Relaxed structures from a DFT study of H2O adsorbed on bare IrO2(110)

They can include metastable forms and reference structures, such as a clean host or a free molecule. Learned potentials proposed many of the starting structures, and made any amorphous part.

A slab (H2Ir36O73), relaxed in r2SCAN+rVV10 with the first 36 atoms held:
111
Lattice="11.395 0 0 -4.3741 10.5221 0 0 0 26" pbc="T T F"
O 0 0 5
O 8.767 1.754 5
O 6.139 3.507 5
O 3.51 5.261 5
O 0.882 7.015 5
O -1.746 8.768 5
O 2.398 0.747 6.21
Ir 4.383 0.877 6.21
Ir 10.081 0.877 6.21
O 6.369 1.006 6.21
O -0.23 2.501 6.21
Ir 1.755 2.631 6.21
Ir 7.453 2.631 6.21
O 3.741 2.76 6.21
O 8.537 4.255 6.21
Ir -0.873 4.384 6.21
Ir 4.824 4.384 6.21
O 1.113 4.513 6.21
O 5.908 6.008 6.21
Ir 2.196 6.138 6.21
Ir 7.894 6.138 6.21
O -1.516 6.267 6.21
O 3.28 7.762 6.21
Ir -0.432 7.891 6.21
Ir 5.266 7.891 6.21
O 7.251 8.021 6.21
O 0.652 9.516 6.21
Ir -3.06 9.645 6.21
Ir 2.638 9.645 6.21
O 4.623 9.774 6.21
O 0 0 7.419
O 8.767 1.754 7.419
O 6.139 3.507 7.419
O 3.51 5.261 7.419
O 0.882 7.015 7.419
O -1.746 8.768 7.419
O 4.233 0.651 8.12
O 1.626 2.437 8.125
O -1.023 4.168 8.123
O 7.749 5.921 8.125
O 5.124 7.67 8.123
O 2.509 9.453 8.126
O 6.73 1.553 9.27
Ir 3.027 1.682 9.336
O 4.107 3.304 9.268
Ir 0.389 3.436 9.338
O 1.475 5.06 9.268
Ir 9.157 5.188 9.344
O -1.154 6.813 9.272
Ir 6.532 6.94 9.344
O 7.616 8.565 9.273
Ir 3.906 8.692 9.339
O 4.989 10.319 9.269
Ir 1.272 10.456 9.338
O 1.936 0.057 9.438
Ir 8.716 1.677 9.369
O -0.693 1.808 9.45
Ir 6.089 3.432 9.369
Ir 3.46 5.185 9.369
Ir 0.831 6.939 9.365
O 2.818 7.069 9.449
Ir -1.796 8.693 9.368
O 0.191 8.824 9.437
Ir 6.971 10.446 9.366
O 8.074 3.561 9.454
O 5.446 5.315 9.454
O 1.813 2.72 10.547
O 4.392 0.895 10.557
O -0.825 4.458 10.56
O 7.944 6.213 10.567
O 5.315 7.964 10.562
O 2.696 9.725 10.55
O 8.649 1.581 11.319
O 6.021 3.332 11.322
O 3.398 5.085 11.32
O 0.765 6.824 11.313
O -1.866 8.589 11.325
O 6.893 10.342 11.314
O 2.26 0.576 12.435
Ir 1.628 2.454 12.44
O 0.549 9.317 12.42
Ir 2.523 9.461 12.442
Ir 4.255 0.674 12.486
Ir 9.959 0.703 12.549
O -0.352 2.332 12.503
O 8.413 4.077 12.52
Ir -1 4.208 12.463
O 5.791 5.828 12.519
Ir 2.082 5.956 12.549
Ir 7.772 5.957 12.47
O 3.169 7.584 12.505
Ir -0.536 7.707 12.541
Ir 5.151 7.709 12.464
Ir -3.189 9.478 12.543
O 6.246 0.816 12.597
Ir 7.326 2.444 12.553
O 3.613 2.571 12.616
Ir 4.702 4.197 12.554
O 0.991 4.334 12.614
O -1.638 6.096 12.634
O 7.139 7.844 12.634
O 4.505 9.595 12.618
O 8.663 1.6 13.713
O 6.027 3.339 13.719
O 3.405 5.102 13.715
O 0.788 6.868 13.708
O -1.782 8.712 13.747
O 6.928 10.387 13.711
H -0.987 9.868 14.396
O 4.026 0.164 14.498
H 3.602 0.84 15.04

A slab (H2Ir36O73), relaxed in r2SCAN+rVV10 with the first 36 atoms held:
111
Lattice="11.395 0 0 -4.3741 10.5221 0 0 0 26" pbc="T T F"
O 0 0 5
O 8.767 1.754 5
O 6.139 3.507 5
O 3.51 5.261 5
O 0.882 7.015 5
O -1.746 8.768 5
O 2.398 0.747 6.21
Ir 4.383 0.877 6.21
Ir 10.081 0.877 6.21
O 6.369 1.006 6.21
O -0.23 2.501 6.21
Ir 1.755 2.631 6.21
Ir 7.453 2.631 6.21
O 3.741 2.76 6.21
O 8.537 4.255 6.21
Ir -0.873 4.384 6.21
Ir 4.824 4.384 6.21
O 1.113 4.513 6.21
O 5.908 6.008 6.21
Ir 2.196 6.138 6.21
Ir 7.894 6.138 6.21
O -1.516 6.267 6.21
O 3.28 7.762 6.21
Ir -0.432 7.891 6.21
Ir 5.266 7.891 6.21
O 7.251 8.021 6.21
O 0.652 9.516 6.21
Ir -3.06 9.645 6.21
Ir 2.638 9.645 6.21
O 4.623 9.774 6.21
O 0 0 7.419
O 8.767 1.754 7.419
O 6.139 3.507 7.419
O 3.51 5.261 7.419
O 0.882 7.015 7.419
O -1.746 8.768 7.419
O 4.257 0.688 8.127
O 1.632 2.436 8.124
O -0.97 4.239 8.127
O 7.763 5.941 8.12
O 5.169 7.746 8.126
O 2.505 9.457 8.124
O 6.749 1.574 9.292
Ir 3.038 1.702 9.345
O 4.12 3.328 9.292
Ir 0.412 3.454 9.339
O 1.493 5.082 9.296
Ir 9.165 5.207 9.339
O -1.146 6.834 9.301
Ir 6.546 6.955 9.338
O 7.634 8.58 9.3
Ir 3.914 8.721 9.338
O 5.002 10.345 9.295
Ir 1.288 10.473 9.345
O 1.953 0.077 9.439
Ir 8.734 1.701 9.368
O -0.675 1.831 9.428
Ir 6.104 3.456 9.369
O 8.091 3.578 9.414
Ir 3.475 5.21 9.369
O 5.454 5.338 9.415
Ir 0.846 6.964 9.371
O 2.833 7.094 9.429
Ir -1.78 8.717 9.374
O 0.204 8.848 9.439
Ir 6.988 10.469 9.371
O -0.814 4.463 10.548
O 5.324 7.985 10.545
O 4.449 0.974 10.567
O 1.812 2.712 10.562
O 7.837 6.057 10.557
O 2.693 9.729 10.56
O 8.697 1.651 11.323
O 6.07 3.405 11.326
O 3.444 5.156 11.325
O 0.825 6.919 11.323
O -1.812 8.669 11.332
O 6.955 10.43 11.324
Ir -0.947 4.259 12.449
Ir 5.178 7.774 12.447
Ir 4.306 0.761 12.477
Ir 1.681 2.506 12.472
O 8.475 4.146 12.534
Ir 7.84 6.047 12.496
O -1.568 6.148 12.501
O 3.2 7.649 12.55
O 7.164 7.92 12.517
Ir 2.551 9.53 12.471
O 2.328 0.627 12.576
Ir 9.996 0.756 12.555
O 6.294 0.897 12.593
O -0.304 2.382 12.552
Ir 7.379 2.524 12.558
O 3.667 2.649 12.593
Ir 4.754 4.273 12.559
O 1.037 4.39 12.584
O 5.834 5.909 12.556
Ir 2.119 6.014 12.556
Ir -0.499 7.766 12.552
O 0.568 9.406 12.576
Ir -3.149 9.533 12.553
O 4.538 9.657 12.579
O 8.697 1.651 13.719
O 6.079 3.417 13.724
O 3.447 5.163 13.722
O 0.811 6.9 13.718
O 6.939 10.404 13.72
O -1.898 8.538 13.752
O 8.155 6.354 14.549
H -2.743 7.237 14.497
H 7.352 6.478 15.071

A slab (H2Ir36O73), relaxed in rev-vdW-DF2 with the first 36 atoms held:
111
Lattice="11.4679 0 0 -4.4021 10.5894 0 0 0 26.1664" pbc="T T F"
O 0 0 5.032
O 8.823 1.765 5.032
O 6.178 3.529 5.032
O 3.533 5.295 5.032
O 0.888 7.06 5.032
O -1.757 8.824 5.032
O 2.413 0.752 6.25
Ir 4.411 0.883 6.25
Ir 10.146 0.883 6.25
O 6.41 1.012 6.25
O -0.232 2.517 6.25
Ir 1.766 2.648 6.25
Ir 7.501 2.648 6.25
O 3.765 2.778 6.25
O 8.592 4.282 6.25
Ir -0.879 4.412 6.25
Ir 4.855 4.412 6.25
O 1.12 4.542 6.25
O 5.946 6.046 6.25
Ir 2.21 6.177 6.25
Ir 7.944 6.177 6.25
O -1.526 6.307 6.25
O 3.301 7.812 6.25
Ir -0.435 7.941 6.25
Ir 5.3 7.941 6.25
O 7.297 8.072 6.25
O 0.656 9.577 6.25
Ir -3.08 9.707 6.25
Ir 2.655 9.707 6.25
O 4.653 9.837 6.25
O 0 0 7.467
O 8.823 1.765 7.467
O 6.178 3.529 7.467
O 3.533 5.295 7.467
O 0.888 7.06 7.467
O -1.757 8.824 7.467
O 4.24 0.624 8.189
O 1.605 2.399 8.192
O -1.05 4.163 8.189
O 7.777 5.926 8.191
O 5.134 7.687 8.19
O 2.488 9.464 8.193
O 6.762 1.544 9.319
O 4.12 3.307 9.317
O 1.473 5.073 9.315
O -1.173 6.838 9.319
O 7.652 8.601 9.32
O 5.007 10.367 9.316
Ir 3.032 1.675 9.405
Ir 8.76 1.669 9.432
Ir 0.379 3.438 9.405
Ir 6.115 3.435 9.432
Ir 3.47 5.199 9.432
Ir 9.203 5.202 9.411
Ir 0.824 6.965 9.427
Ir 6.561 6.965 9.411
Ir -1.82 8.73 9.43
Ir 3.918 8.728 9.406
Ir 1.269 10.502 9.407
Ir 7.003 10.494 9.428
O 1.935 0.036 9.52
O -0.711 1.8 9.533
O 8.113 3.564 9.536
O 5.468 5.329 9.536
O 2.823 7.094 9.533
O 0.178 8.86 9.52
O 4.414 0.89 10.638
O 1.813 2.723 10.619
O -0.84 4.473 10.633
O 7.985 6.237 10.639
O 5.341 8 10.634
O 2.707 9.774 10.622
O 8.685 1.563 11.397
O 6.041 3.325 11.398
O 3.4 5.089 11.398
O 0.75 6.836 11.39
O -1.899 8.611 11.4
O 6.915 10.377 11.391
O 2.25 0.549 12.53
Ir 1.612 2.435 12.536
O 0.534 9.343 12.515
Ir 2.518 9.484 12.535
Ir 4.259 0.645 12.573
Ir 9.998 0.672 12.637
O -0.376 2.317 12.62
Ir 7.35 2.426 12.639
O 8.447 4.074 12.636
Ir -1.03 4.201 12.562
Ir 4.71 4.189 12.64
O 5.809 5.835 12.636
Ir 2.071 5.958 12.636
Ir 7.798 5.96 12.567
O 3.171 7.602 12.621
Ir -0.564 7.72 12.625
Ir 5.161 7.722 12.563
Ir -3.233 9.502 12.626
O 6.261 0.781 12.692
O 3.609 2.55 12.711
O 0.97 4.322 12.719
O -1.674 6.097 12.735
O 7.159 7.856 12.736
O 4.508 9.616 12.721
O 8.691 1.57 13.807
O 6.038 3.32 13.813
O 3.4 5.094 13.809
O 0.768 6.875 13.801
O -1.817 8.735 13.837
O 6.948 10.416 13.804
H -1.021 9.903 14.501
O 4.028 0.14 14.599
H 3.593 0.831 15.134

A slab (H2Ir36O73), relaxed in vdW-DF2 with the first 36 atoms held:
111
Lattice="11.7722 0 0 -4.5189 10.8703 0 0 0 26.8606" pbc="T T F"
O 0 0 5.165
O 9.057 1.812 5.165
O 6.342 3.623 5.165
O 3.626 5.435 5.165
O 0.911 7.247 5.165
O -1.804 9.058 5.165
O 2.477 0.772 6.416
Ir 4.528 0.906 6.416
Ir 10.415 0.906 6.416
O 6.58 1.039 6.416
O -0.238 2.584 6.416
Ir 1.813 2.718 6.416
Ir 7.7 2.718 6.416
O 3.865 2.851 6.416
O 8.82 4.396 6.416
Ir -0.902 4.529 6.416
Ir 4.984 4.529 6.416
O 1.15 4.662 6.416
O 6.104 6.207 6.416
Ir 2.269 6.341 6.416
Ir 8.155 6.341 6.416
O -1.566 6.474 6.416
O 3.389 8.019 6.416
Ir -0.446 8.152 6.416
Ir 5.44 8.152 6.416
O 7.491 8.287 6.416
O 0.674 9.831 6.416
Ir -3.161 9.964 6.416
Ir 2.725 9.964 6.416
O 4.776 10.098 6.416
O 0 0 7.665
O 9.057 1.812 7.665
O 6.342 3.623 7.665
O 3.626 5.435 7.665
O 0.911 7.247 7.665
O -1.804 9.058 7.665
O 4.382 0.685 8.416
O 1.676 2.503 8.418
O -1.049 4.315 8.414
O 8.012 6.126 8.416
O 5.298 7.933 8.414
O 2.58 9.756 8.419
O 6.956 1.607 9.596
O 4.245 3.417 9.595
O 1.527 5.23 9.592
O -1.189 7.041 9.595
O 7.87 8.852 9.595
O 5.155 10.664 9.592
Ir 3.128 1.743 9.668
Ir 9.009 1.739 9.688
Ir 0.405 3.553 9.665
Ir 6.294 3.551 9.689
Ir 3.578 5.362 9.689
Ir 9.464 5.364 9.669
Ir 0.862 7.174 9.685
Ir 6.751 7.175 9.67
Ir -1.852 8.986 9.687
Ir 4.037 8.984 9.666
Ir 1.319 10.805 9.668
Ir 7.205 10.797 9.685
O 2.003 0.063 9.762
O -0.712 1.874 9.771
O 8.345 3.686 9.774
O 5.63 5.497 9.774
O 2.915 7.308 9.771
O 0.2 9.121 9.762
O 4.54 0.927 10.938
O 1.861 2.798 10.916
O -0.859 4.597 10.929
O 8.201 6.409 10.933
O 5.486 8.218 10.93
O 2.782 10.036 10.919
O 8.953 1.659 11.71
O 6.238 3.469 11.711
O 3.526 5.28 11.711
O 0.805 7.074 11.704
O -1.916 8.891 11.711
O 7.137 10.708 11.705
O 2.348 0.621 12.908
Ir 4.413 0.724 12.922
Ir 1.694 2.558 12.891
Ir -1.017 4.369 12.916
Ir 8.044 6.177 12.92
Ir 5.335 7.987 12.917
O 0.586 9.649 12.894
Ir 2.623 9.794 12.89
Ir 10.303 0.746 12.993
O 6.472 0.862 13.04
O -0.346 2.435 12.99
Ir 7.585 2.549 12.993
O 8.711 4.241 13.004
Ir 4.874 4.361 12.995
O 6.001 6.05 13.003
Ir 2.163 6.175 12.993
O 3.292 7.862 12.991
Ir -0.546 7.983 12.982
Ir -3.279 9.807 12.983
O 3.743 2.68 13.064
O 1.035 4.495 13.074
O -1.68 6.315 13.086
O 7.387 8.121 13.086
O 4.666 9.93 13.075
O 8.959 1.667 14.185
O 6.234 3.461 14.19
O 3.527 5.284 14.188
O 0.821 7.111 14.18
O -1.838 9.007 14.207
O 7.167 10.741 14.183
H -0.922 10.361 15.05
O 4.223 0.279 15.056
H 3.814 0.992 15.578

A slab (H2Ir36O73), relaxed in RPBE with the first 36 atoms held:
111
Lattice="11.5876 0 0 -4.448 10.6999 0 0 0 26.4394" pbc="T T F"
O 0 0 5.085
O 8.915 1.784 5.085
O 6.243 3.566 5.085
O 3.569 5.35 5.085
O 0.897 7.134 5.085
O -1.776 8.916 5.085
O 2.438 0.76 6.315
Ir 4.457 0.892 6.315
Ir 10.251 0.892 6.315
O 6.477 1.023 6.315
O -0.234 2.543 6.315
Ir 1.785 2.675 6.315
Ir 7.579 2.675 6.315
O 3.804 2.807 6.315
O 8.681 4.327 6.315
Ir -0.888 4.458 6.315
Ir 4.905 4.458 6.315
O 1.132 4.589 6.315
O 6.008 6.109 6.315
Ir 2.233 6.242 6.315
Ir 8.027 6.242 6.315
O -1.542 6.373 6.315
O 3.335 7.893 6.315
Ir -0.439 8.024 6.315
Ir 5.355 8.024 6.315
O 7.373 8.157 6.315
O 0.663 9.677 6.315
Ir -3.112 9.808 6.315
Ir 2.683 9.808 6.315
O 4.701 9.939 6.315
O 0 0 7.544
O 8.915 1.784 7.544
O 6.243 3.566 7.544
O 3.569 5.35 7.544
O 0.897 7.134 7.544
O -1.776 8.916 7.544
O 4.334 0.706 8.281
O 1.677 2.504 8.281
O -1.01 4.282 8.277
O 7.909 6.065 8.279
O 5.237 7.843 8.278
O 2.566 9.643 8.282
O 6.868 1.615 9.467
Ir 3.101 1.746 9.515
Ir 8.887 1.741 9.54
O 4.2 3.395 9.466
Ir 0.419 3.528 9.51
Ir 6.215 3.526 9.541
O 1.524 5.18 9.463
Ir 3.542 5.308 9.54
Ir 9.335 5.311 9.515
O -1.15 6.963 9.467
Ir 0.868 7.092 9.537
Ir 6.665 7.093 9.515
O 7.767 8.745 9.467
Ir -1.803 8.875 9.54
Ir 3.994 8.874 9.511
O 5.095 10.528 9.463
Ir 1.318 10.667 9.516
Ir 7.112 10.658 9.537
O 1.991 0.091 9.593
O -0.682 1.873 9.6
O 8.233 3.656 9.603
O 5.561 5.44 9.603
O 2.888 7.222 9.6
O 0.216 9.007 9.593
O 1.847 2.779 10.742
O 2.755 9.903 10.744
O 4.487 0.94 10.768
O -0.83 4.548 10.754
O 8.089 6.334 10.76
O 5.416 8.113 10.755
O 8.851 1.69 11.536
O 6.179 3.473 11.538
O 3.508 5.254 11.537
O 0.831 7.021 11.531
O -1.846 8.812 11.54
O 7.063 10.598 11.532
O 2.351 0.674 12.721
Ir 4.381 0.768 12.731
Ir 1.707 2.58 12.682
Ir -0.962 4.362 12.707
Ir 7.958 6.14 12.713
Ir 5.292 7.921 12.708
O 0.619 9.558 12.705
Ir 2.623 9.702 12.681
Ir 10.181 0.797 12.795
O 6.407 0.904 12.844
O -0.3 2.461 12.798
Ir 7.506 2.57 12.796
O 8.615 4.236 12.812
Ir 4.837 4.352 12.798
O 5.948 6.017 12.812
Ir 2.17 6.14 12.795
O 3.282 7.801 12.799
Ir -0.494 7.919 12.786
Ir -3.188 9.716 12.787
O 3.721 2.694 12.868
O 1.056 4.483 12.876
O -1.616 6.275 12.889
O 7.309 8.052 12.89
O 4.631 9.832 12.877
O 8.857 1.7 13.97
O 6.177 3.469 13.975
O 3.511 5.261 13.973
O 0.847 7.055 13.966
O -1.763 8.935 13.998
O 7.091 10.631 13.969
O 4.189 0.319 14.828
H -0.89 10.22 14.763
H 3.732 1.018 15.328
